Relaxed structures: Ti6C3N2

In Ti6C3N2, one C atom in 9 (site 1 of 2) was replaced by B, O or Cl. All runs used one cell of 33 atoms, in which the atoms and the lattice relaxed.

Ti6C3N2 (C2/m), relaxed in SOGGA (VASP):
{"group": "C2/m", "cell": {"a": 5.229, "b": 9.02, "c": 5.189, "beta": 109.63}, "sites": [["C", "2a", 0, 0, 0], ["C", "4g", 0, 0.3345, 0], ["N", "4h", 0, 0.167, 0.5], ["Ti", "4i", 0.2361, 0, 0.7624], ["Ti", "8j", 0.2386, 0.1759, 0.2472]]}

Ti6C3N2 (C2/m), relaxed in HSE06 (our DFT code):
{"group": "C2/m", "cell": {"a": 5.248, "b": 9.056, "c": 5.206, "beta": 109.63}, "sites": [["C", "2a", 0, 0, 0], ["C", "4g", 0, 0.3343, 0], ["N", "4h", 0, 0.1671, 0.5], ["Ti", "4i", 0.2359, 0, 0.7643], ["Ti", "8j", 0.2376, 0.1765, 0.2466]]}

B substituting for C (site 1 of 2) in Ti6C3N2 (C2/m), 1 in 9, relaxed in r2SCAN (our DFT code):
{"group": "C2/m", "cell": {"a": 10.042, "b": 9.139, "c": 8.612, "beta": 114.99}, "sites": [["B", "2a", 0, 0, 0], ["C", "4g", 0, 0.3352, 0], ["C", "4i", 0.1664, 0.5, 0.3334], ["C", "8j", 0.1669, 0.1661, 0.3341], ["N", "4h", 0, 0.3333, 0.5], ["N", "8j", 0.1666, 0.1672, 0.8325], ["Ti", "4i", 0.0008, 0, 0.7585], ["Ti", "4i", 0.1666, 0.5, 0.0975], ["Ti", "4i", 0.167, 0.5, 0.5697], ["Ti", "8j", 0.0056, 0.3234, 0.2573], ["Ti", "8j", 0.1628, 0.1784, 0.0768], ["Ti", "8j", 0.172, 0.1769, 0.59]]}

B substituting for C (site 1 of 2) in Ti6C3N2 (C2/m), 1 in 9, relaxed in PBEsol (our DFT code):
{"group": "C2/m", "cell": {"a": 9.969, "b": 9.072, "c": 8.547, "beta": 115.0}, "sites": [["B", "2a", 0, 0, 0], ["C", "4g", 0, 0.3353, 0], ["C", "4i", 0.1664, 0.5, 0.3334], ["C", "8j", 0.1669, 0.1658, 0.3339], ["N", "4h", 0, 0.3334, 0.5], ["N", "8j", 0.1666, 0.167, 0.8326], ["Ti", "4i", 0.0012, 0, 0.7576], ["Ti", "4i", 0.1664, 0.5, 0.5701], ["Ti", "4i", 0.1672, 0.5, 0.0971], ["Ti", "8j", 0.0053, 0.3237, 0.2571], ["Ti", "8j", 0.1634, 0.1784, 0.0772], ["Ti", "8j", 0.1716, 0.1766, 0.5897]]}

B substituting for C (site 1 of 2) in Ti6C3N2 (C2/m), 1 in 9, relaxed in SOGGA (VASP):
{"group": "C2/m", "cell": {"a": 9.951, "b": 9.055, "c": 8.53, "beta": 115.0}, "sites": [["B", "2a", 0, 0, 0], ["C", "4g", 0, 0.3352, 0], ["C", "4i", 0.1664, 0.5, 0.3334], ["C", "8j", 0.1669, 0.1659, 0.3339], ["N", "4h", 0, 0.3334, 0.5], ["N", "8j", 0.1666, 0.1669, 0.8327], ["Ti", "4i", 0.0013, 0, 0.7572], ["Ti", "4i", 0.1664, 0.5, 0.5705], ["Ti", "4i", 0.1673, 0.5, 0.0967], ["Ti", "8j", 0.0051, 0.324, 0.2569], ["Ti", "8j", 0.1636, 0.1782, 0.0774], ["Ti", "8j", 0.1715, 0.1763, 0.5895]]}

B substituting for C (site 1 of 2) in Ti6C3N2 (C2/m), 1 in 9, relaxed in HSE06 (our DFT code):
{"group": "C2/m", "cell": {"a": 9.986, "b": 9.086, "c": 8.563, "beta": 114.97}, "sites": [["B", "2a", 0, 0, 0], ["C", "4g", 0, 0.3351, 0], ["C", "4i", 0.1664, 0.5, 0.3334], ["C", "8j", 0.1669, 0.1662, 0.3341], ["N", "4h", 0, 0.3332, 0.5], ["N", "8j", 0.1666, 0.1673, 0.8326], ["Ti", "4i", 0.0009, 0, 0.7587], ["Ti", "4i", 0.1665, 0.5, 0.0975], ["Ti", "4i", 0.167, 0.5, 0.5697], ["Ti", "8j", 0.0057, 0.3235, 0.2574], ["Ti", "8j", 0.1627, 0.1785, 0.0768], ["Ti", "8j", 0.1722, 0.1769, 0.59]]}

O substituting for C (site 1 of 2) in Ti6C3N2 (C2/m), 1 in 9, relaxed in r2SCAN (our DFT code):
{"group": "C2/m", "cell": {"a": 10.012, "b": 9.089, "c": 8.577, "beta": 114.91}, "sites": [["C", "4g", 0, 0.3334, 0], ["C", "4i", 0.1662, 0.5, 0.3334], ["C", "8j", 0.1661, 0.165, 0.3318], ["N", "4h", 0, 0.3329, 0.5], ["N", "8j", 0.1669, 0.1666, 0.835], ["O", "2a", 0, 0, 0], ["Ti", "4i", 0.0011, 0, 0.2392], ["Ti", "4i", 0.1664, 0.5, 0.0973], ["Ti", "4i", 0.1668, 0.5, 0.5694], ["Ti", "8j", 0.0052, 0.3237, 0.2574], ["Ti", "8j", 0.164, 0.18, 0.0786], ["Ti", "8j", 0.1712, 0.1758, 0.5895]]}

O substituting for C (site 1 of 2) in Ti6C3N2 (C2/m), 1 in 9, relaxed in PBEsol (our DFT code):
{"group": "C2/m", "cell": {"a": 9.944, "b": 9.019, "c": 8.516, "beta": 114.91}, "sites": [["C", "4g", 0, 0.3338, 0], ["C", "4i", 0.1664, 0.5, 0.3335], ["C", "8j", 0.1662, 0.1649, 0.3321], ["N", "4h", 0, 0.3329, 0.5], ["N", "8j", 0.1669, 0.1667, 0.8346], ["O", "2a", 0, 0, 0], ["Ti", "4i", 0.0004, 0, 0.2379], ["Ti", "4i", 0.1663, 0.5, 0.5697], ["Ti", "4i", 0.1669, 0.5, 0.097], ["Ti", "8j", 0.0049, 0.3239, 0.2572], ["Ti", "8j", 0.164, 0.1794, 0.0783], ["Ti", "8j", 0.171, 0.1756, 0.5896]]}

O substituting for C (site 1 of 2) in Ti6C3N2 (C2/m), 1 in 9, relaxed in SOGGA (VASP):
{"group": "C2/m", "cell": {"a": 9.926, "b": 9.002, "c": 8.5, "beta": 114.91}, "sites": [["C", "4g", 0, 0.3338, 0], ["C", "4i", 0.1664, 0.5, 0.3335], ["C", "8j", 0.1662, 0.165, 0.3321], ["N", "4h", 0, 0.3329, 0.5], ["N", "8j", 0.1669, 0.1667, 0.8346], ["O", "2a", 0, 0, 0], ["Ti", "4i", 0.0003, 0, 0.2383], ["Ti", "4i", 0.1663, 0.5, 0.57], ["Ti", "4i", 0.167, 0.5, 0.0967], ["Ti", "8j", 0.0047, 0.3242, 0.257], ["Ti", "8j", 0.1641, 0.179, 0.0785], ["Ti", "8j", 0.1708, 0.1754, 0.5894]]}

O substituting for C (site 1 of 2) in Ti6C3N2 (C2/m), 1 in 9, relaxed in HSE06 (our DFT code):
{"group": "C2/m", "cell": {"a": 9.955, "b": 9.04, "c": 8.526, "beta": 114.9}, "sites": [["C", "4g", 0, 0.3333, 0], ["C", "4i", 0.1662, 0.5, 0.3335], ["C", "8j", 0.1661, 0.1652, 0.3319], ["N", "4h", 0, 0.3329, 0.5], ["N", "8j", 0.1668, 0.1664, 0.8349], ["O", "2a", 0, 0, 0], ["Ti", "4i", 0.0012, 0, 0.2389], ["Ti", "4i", 0.1664, 0.5, 0.0974], ["Ti", "4i", 0.1669, 0.5, 0.5692], ["Ti", "8j", 0.0053, 0.3235, 0.2575], ["Ti", "8j", 0.1639, 0.1804, 0.0785], ["Ti", "8j", 0.1713, 0.1759, 0.5897]]}

Cl substituting for C (site 1 of 2) in Ti6C3N2 (C2/m), 1 in 9, relaxed in r2SCAN (our DFT code):
{"group": "C2/m", "cell": {"a": 10.087, "b": 9.255, "c": 8.617, "beta": 114.98}, "sites": [["C", "4g", 0, 0.3364, 0], ["C", "4i", 0.1641, 0.5, 0.3335], ["C", "8j", 0.1661, 0.1653, 0.3328], ["Cl", "2a", 0, 0, 0], ["N", "4h", 0, 0.3353, 0.5], ["N", "8j", 0.1644, 0.1642, 0.8322], ["Ti", "4i", 0.0001, 0, 0.2763], ["Ti", "4i", 0.1664, 0.5, 0.099], ["Ti", "4i", 0.1668, 0.5, 0.5691], ["Ti", "8j", 0.0067, 0.3232, 0.2594], ["Ti", "8j", 0.17, 0.1925, 0.0827], ["Ti", "8j", 0.1711, 0.1774, 0.5873]]}

Cl substituting for C (site 1 of 2) in Ti6C3N2 (C2/m), 1 in 9, relaxed in PBEsol (our DFT code):
{"group": "C2/m", "cell": {"a": 10.017, "b": 9.169, "c": 8.559, "beta": 115.02}, "sites": [["C", "4g", 0, 0.3368, 0], ["C", "4i", 0.1649, 0.5, 0.3337], ["C", "8j", 0.1663, 0.1651, 0.333], ["Cl", "2a", 0, 0, 0], ["N", "4h", 0, 0.3345, 0.5], ["N", "8j", 0.1642, 0.1643, 0.8318], ["Ti", "4i", 0.0003, 0, 0.2716], ["Ti", "4i", 0.1663, 0.5, 0.5694], ["Ti", "4i", 0.1672, 0.5, 0.0987], ["Ti", "8j", 0.0063, 0.3235, 0.2591], ["Ti", "8j", 0.1696, 0.1913, 0.0819], ["Ti", "8j", 0.1712, 0.1773, 0.5879]]}

Cl substituting for C (site 1 of 2) in Ti6C3N2 (C2/m), 1 in 9, relaxed in SOGGA (VASP):
{"group": "C2/m", "cell": {"a": 9.998, "b": 9.151, "c": 8.54, "beta": 115.01}, "sites": [["C", "4g", 0, 0.3367, 0], ["C", "4i", 0.165, 0.5, 0.3338], ["C", "8j", 0.1662, 0.1651, 0.3328], ["Cl", "2a", 0, 0, 0], ["N", "4h", 0, 0.3345, 0.5], ["N", "8j", 0.1641, 0.1642, 0.8319], ["Ti", "4i", 0.0003, 0, 0.2722], ["Ti", "4i", 0.1663, 0.5, 0.5698], ["Ti", "4i", 0.1673, 0.5, 0.0982], ["Ti", "8j", 0.0061, 0.3238, 0.2589], ["Ti", "8j", 0.1698, 0.1909, 0.0821], ["Ti", "8j", 0.1711, 0.177, 0.5878]]}

Cl substituting for C (site 1 of 2) in Ti6C3N2 (C2/m), 1 in 9, relaxed in HSE06 (our DFT code):
{"group": "C2/m", "cell": {"a": 10.027, "b": 9.206, "c": 8.56, "beta": 114.99}, "sites": [["C", "4g", 0, 0.3362, 0], ["C", "4i", 0.1638, 0.5, 0.3335], ["C", "8j", 0.1658, 0.1654, 0.3327], ["Cl", "2a", 0, 0, 0], ["N", "4h", 0, 0.3358, 0.5], ["N", "8j", 0.1643, 0.164, 0.8323], ["Ti", "4i", 0.0007, 0, 0.7227], ["Ti", "4i", 0.1664, 0.5, 0.0989], ["Ti", "4i", 0.1669, 0.5, 0.5692], ["Ti", "8j", 0.0068, 0.3231, 0.2595], ["Ti", "8j", 0.1697, 0.1926, 0.0827], ["Ti", "8j", 0.171, 0.1775, 0.5872]]}
